Relaxed structures: Pa-3 PtAs2(100) on Fm-3m LiF(100)

1 cell of PtAs2(100) on 5 of LiF(100), with [001] along [01-3]; the film is strained by +4.6% and +4.6% in the plane and −2.1% along its normal. The learned potential PET-MAD placed the film on the substrate, for up to three pairs of terminations. DFT then relaxed up to 6 Å on each side of the interface, with the rest of the substrate held and the rest of the film rigid, and the same atoms of each slab alone.

The interface (32 As, 45 F, 45 Li and 16 Pt atoms), relaxed in r2SCAN+rVV10:
138
Lattice="2.8046 5.6093 0 -5.6093 2.8046 0 0 0 53.76" pbc="T T F"
F -1.398 1.402 6.74
F -4.202 4.207 6.74
F -1.398 4.207 6.74
F 1.407 4.207 6.74
F -1.398 7.011 6.74
Li -2.803 2.803 6.823
Li 0.001 2.803 6.823
Li -2.803 5.607 6.823
Li 0.001 5.607 6.823
Li -2.803 8.412 6.823
Li -1.398 1.404 8.756
F -5.607 2.804 8.767
F -2.802 2.804 8.767
F 0.003 2.804 8.767
Li -4.203 4.209 8.756
Li -1.398 4.209 8.756
Li 1.407 4.209 8.756
F -2.802 5.609 8.767
F 0.003 5.609 8.767
Li -1.398 7.013 8.756
Li 0 0 10.756
F -1.402 1.402 10.756
Li -2.805 2.805 10.756
Li 0 2.805 10.756
F -4.207 4.207 10.756
F -1.402 4.207 10.756
F 1.402 4.207 10.756
Li -2.805 5.609 10.756
Li 0 5.609 10.756
F -1.402 7.012 10.756
F 0 0 12.739
Li -1.402 1.402 12.739
F -2.805 2.805 12.739
F 0 2.805 12.739
Li -4.207 4.207 12.739
Li -1.402 4.207 12.739
Li 1.402 4.207 12.739
F -2.805 5.609 12.739
F 0 5.609 12.739
Li -1.402 7.012 12.739
Li 0 0 14.722
F -1.402 1.402 14.722
Li -2.805 2.805 14.722
Li 0 2.805 14.722
F -4.207 4.207 14.722
F -1.402 4.207 14.722
F 1.402 4.207 14.722
Li -2.805 5.609 14.722
Li 0 5.609 14.722
F -1.402 7.012 14.722
F 0 0 16.705
Li -1.402 1.402 16.705
F -2.805 2.805 16.705
F 0 2.805 16.705
Li -4.207 4.207 16.705
Li -1.402 4.207 16.705
Li 1.402 4.207 16.705
F -2.805 5.609 16.705
F 0 5.609 16.705
Li -1.402 7.012 16.705
Li -0.003 0.006 18.694
F -1.405 1.408 18.694
Li -2.806 2.811 18.694
Li -0.003 2.81 18.693
F -4.209 4.213 18.696
F -1.405 4.213 18.694
F 1.399 4.213 18.695
Li -2.807 5.615 18.693
Li -0.002 5.616 18.693
F -1.405 7.019 18.695
F -0.005 0.013 20.683
Li -1.407 1.412 20.693
F -2.807 2.818 20.686
F -0.01 2.814 20.679
Li -4.214 4.219 20.691
Li -1.405 4.22 20.689
Li 1.395 4.219 20.687
F -2.809 5.62 20.677
F -0.005 5.625 20.678
Li -1.406 7.026 20.689
Li -0.008 0.015 22.647
Li -2.803 2.825 22.645
Li -0.012 2.821 22.637
Li -2.808 5.624 22.625
Li -0.005 5.625 22.637
F -1.407 1.415 22.715
F -4.221 4.237 22.687
F -1.402 4.228 22.693
F 1.381 4.227 22.668
F -1.405 7.026 22.683
As -3.28 2.842 25.553
As -3.119 6.278 25.58
Pt -0.055 0.256 26.24
Pt -1.53 4.487 26.244
As 0.292 2.726 26.564
As 0.241 6.261 26.566
As -2.664 3.857 28.323
As -2.689 7.37 28.322
Pt 1.154 2.815 28.952
Pt -0.207 7.001 28.951
As -0.573 0.98 29.594
As -0.642 4.521 29.597
As -3.391 2.35 31.245
As -3.467 5.896 31.243
Pt -1.65 4.167 31.899
Pt 2.556 5.566 31.898
As 0.162 2.431 32.553
As 0.089 5.98 32.555
As -2.643 3.837 34.176
As -2.715 7.381 34.178
Pt 1.154 2.763 34.831
Pt -0.248 6.969 34.833
As -0.585 0.947 35.486
As -0.661 4.496 35.487
As -3.391 2.35 37.113
As -3.467 5.896 37.111
Pt -1.65 4.167 37.766
Pt 2.556 5.566 37.766
As 0.162 2.431 38.421
As 0.089 5.98 38.422
As -2.643 3.837 40.044
As -2.715 7.381 40.046
Pt 1.154 2.763 40.699
Pt -0.248 6.969 40.701
As -0.585 0.947 41.354
As -0.661 4.496 41.355
As -3.397 2.381 42.985
As -3.442 5.904 42.985
Pt -1.665 4.175 43.635
Pt 2.565 5.561 43.633
As 0.136 2.437 44.195
As 0.096 5.967 44.191
As -2.646 3.903 46.03
As -2.674 7.426 46.03
Pt 1.106 2.86 46.393
Pt -0.15 6.988 46.391
As -0.582 1.167 47.068
As -0.492 4.626 47.065

The strained slab of Pa-3 PtAs2(100) alone (32 As and 16 Pt atoms), relaxed in r2SCAN+rVV10:
48
Lattice="2.8046 5.6093 0 -5.6093 2.8046 0 0 0 34.56" pbc="T T F"
As -3.279 2.986 6.505
As -3.134 6.419 6.507
Pt -0.05 0.383 7.22
Pt -1.544 4.636 7.221
As 0.302 2.873 7.548
As 0.237 6.413 7.548
As -2.642 4.041 9.31
As -2.671 7.561 9.309
Pt -2.993 1.578 9.929
Pt 1.178 2.998 9.928
As -0.549 1.169 10.573
As -0.614 4.709 10.575
As -3.357 2.554 12.225
As -3.433 6.1 12.223
Pt -0.215 0.161 12.878
Pt -1.616 4.371 12.878
As 0.195 2.635 13.533
As 0.123 6.184 13.535
As -2.609 4.04 15.156
As -2.681 7.585 15.158
Pt -3.019 1.564 15.813
Pt 1.188 2.966 15.811
As -0.551 1.151 16.466
As -0.628 4.7 16.467
As -3.357 2.554 18.093
As -3.433 6.1 18.091
Pt -0.215 0.161 18.746
Pt -1.616 4.371 18.746
As 0.195 2.635 19.401
As 0.123 6.184 19.402
As -2.609 4.04 21.024
As -2.681 7.585 21.025
Pt -3.019 1.564 21.68
Pt 1.188 2.966 21.678
As -0.551 1.151 22.334
As -0.628 4.7 22.335
As -3.363 2.584 23.964
As -3.408 6.108 23.965
Pt -0.206 0.156 24.612
Pt -1.632 4.378 24.615
As 0.17 2.641 25.174
As 0.129 6.171 25.171
As -2.612 4.107 27.01
As -2.64 7.63 27.01
Pt -2.921 1.583 27.371
Pt 1.14 3.064 27.372
As -0.548 1.371 28.048
As -0.459 4.83 28.045
